Relaxed surfaces of YB6 (Pm-3m)

Miller indices refer to the conventional cell with roughly a = 4.1 Å. A slab's termination, or an adsorbate's site, needn't be the most stable one. Unless it was free, the lattice is the bulk crystal's, which may come from another functional.

A (100) slab (36 B and 6 Y atoms), relaxed in r2SCAN+rVV10:
42
Lattice="4.0846 0 0 0 8.1691 0 0 0 27.5537" pbc="T T F"
Y 0 0 8.065
B 2.042 1.815 8.402
B 2.042 6.354 8.402
B 2.042 3.249 9.48
B 2.042 4.921 9.48
B 0.825 2.024 9.652
B 3.26 2.024 9.652
B 0.825 6.145 9.652
B 3.26 6.145 9.652
B 2.042 0.809 9.882
B 2.042 7.36 9.882
B 2.042 2.146 10.904
B 2.042 6.023 10.904
Y 0 4.085 11.386
Y 0 0 11.846
B 2.042 2.108 12.545
B 2.042 6.062 12.545
B 2.042 0.825 13.777
B 0.815 2.063 13.777
B 3.269 2.063 13.777
B 2.042 3.281 13.777
B 2.042 4.888 13.777
B 0.815 6.106 13.777
B 3.269 6.106 13.777
B 2.042 7.344 13.777
B 2.042 2.108 15.009
B 2.042 6.062 15.009
Y 0 0 15.707
Y 0 4.085 16.168
B 2.042 2.146 16.65
B 2.042 6.023 16.65
B 2.042 0.809 17.672
B 2.042 7.36 17.672
B 0.825 2.024 17.902
B 3.26 2.024 17.902
B 0.825 6.145 17.902
B 3.26 6.145 17.902
B 2.042 3.249 18.074
B 2.042 4.921 18.074
B 2.042 1.815 19.151
B 2.042 6.354 19.151
Y 0 0 19.489

A (100) slab with Y beyond the crystal's formula (18 B and 4 Y atoms), relaxed in r2SCAN+rVV10:
22
Lattice="4.0846 0 0 0 4.0846 0 0 0 27.5537" pbc="T T F"
Y 0 0 8.081
B 2.042 2.042 8.324
B 2.042 0.816 9.661
B 0.816 2.042 9.661
B 3.269 2.042 9.661
B 2.042 3.269 9.661
B 2.042 2.042 10.916
Y 0 0 11.571
B 2.042 2.042 12.546
B 2.042 0.815 13.777
B 0.815 2.042 13.777
B 3.269 2.042 13.777
B 2.042 3.269 13.777
B 2.042 2.042 15.007
Y 0 0 15.982
B 2.042 2.042 16.637
B 2.042 0.816 17.893
B 0.816 2.042 17.893
B 3.269 2.042 17.893
B 2.042 3.269 17.893
B 2.042 2.042 19.23
Y 0 0 19.472

A (100) slab with B4Y beyond the crystal's formula (34 B and 6 Y atoms), relaxed in r2SCAN+rVV10:
40
Lattice="4.0846 0 0 0 8.1691 0 0 0 27.5537" pbc="T T F"
Y 0 0.132 8.161
B 2.042 1.773 8.415
B 2.042 3.194 9.518
B 2.042 4.831 9.627
B 0.825 6.083 9.623
B 3.26 6.083 9.623
B 0.829 1.965 9.684
B 3.255 1.965 9.684
B 2.042 7.286 9.732
B 2.042 0.733 9.859
B 2.042 2.051 10.926
B 2.042 6.022 10.888
Y 0 4.142 11.219
Y 0 7.93 11.697
B 2.042 6.09 12.534
B 2.042 2.084 12.562
B 2.042 0.822 13.768
B 0.818 2.055 13.791
B 3.266 2.055 13.791
B 2.042 3.277 13.778
B 2.042 4.892 13.775
B 0.818 6.114 13.763
B 3.266 6.114 13.763
B 2.042 7.347 13.786
B 2.042 2.079 15.019
B 2.042 6.085 14.991
Y 0 0.239 15.857
Y 0 4.028 16.334
B 2.042 6.118 16.627
B 2.042 2.147 16.666
B 2.042 7.436 17.695
B 2.042 0.883 17.822
B 0.825 2.086 17.931
B 3.26 2.086 17.931
B 2.042 3.338 17.927
B 0.829 6.205 17.87
B 3.255 6.205 17.87
B 2.042 4.975 18.036
B 2.042 6.396 19.139
Y 0 8.037 19.393
